Relaxed surfaces of Ge2SiAs3 (C2/m)

Miller indices refer to the conventional cell with roughly a = 18.4 Å, b = 3.8 Å, c = 10.6 Å, beta = 112.9°. A slab's termination, or an adsorbate's site, needn't be the most stable one. Unless it was free, the lattice is the bulk crystal's, which may come from another functional.

A (20-1) slab (12 As, 8 Ge and 4 Si atoms), relaxed in r2SCAN+rVV10:
24
Lattice="3.7412 0 0 1.8706 10.9306 0 0 0 25.6545" pbc="T T F"
As 3.741 5.051 6.947
As 1.871 1.617 7.541
As 1.871 8.382 7.635
Ge 1.871 3.995 8.117
Si 3.741 7.022 8.27
Ge 3.741 1.174 9.064
Ge 1.871 9.743 9.712
Si 1.871 3.906 10.503
Ge 3.741 6.917 10.656
As 3.741 2.547 11.135
As 3.741 9.293 11.234
As 1.871 5.87 11.829
As 1.871 0.847 13.825
As 1.871 8.355 14.421
As 3.741 4.17 14.52
Ge 1.871 10.73 14.998
Si 1.871 2.811 15.151
Ge 3.741 7.904 15.942
Ge 3.741 5.543 16.591
Si 1.871 10.625 17.384
Ge 1.871 2.721 17.538
As 3.741 9.265 18.02
As 1.871 5.1 18.113
As 3.741 1.665 18.707
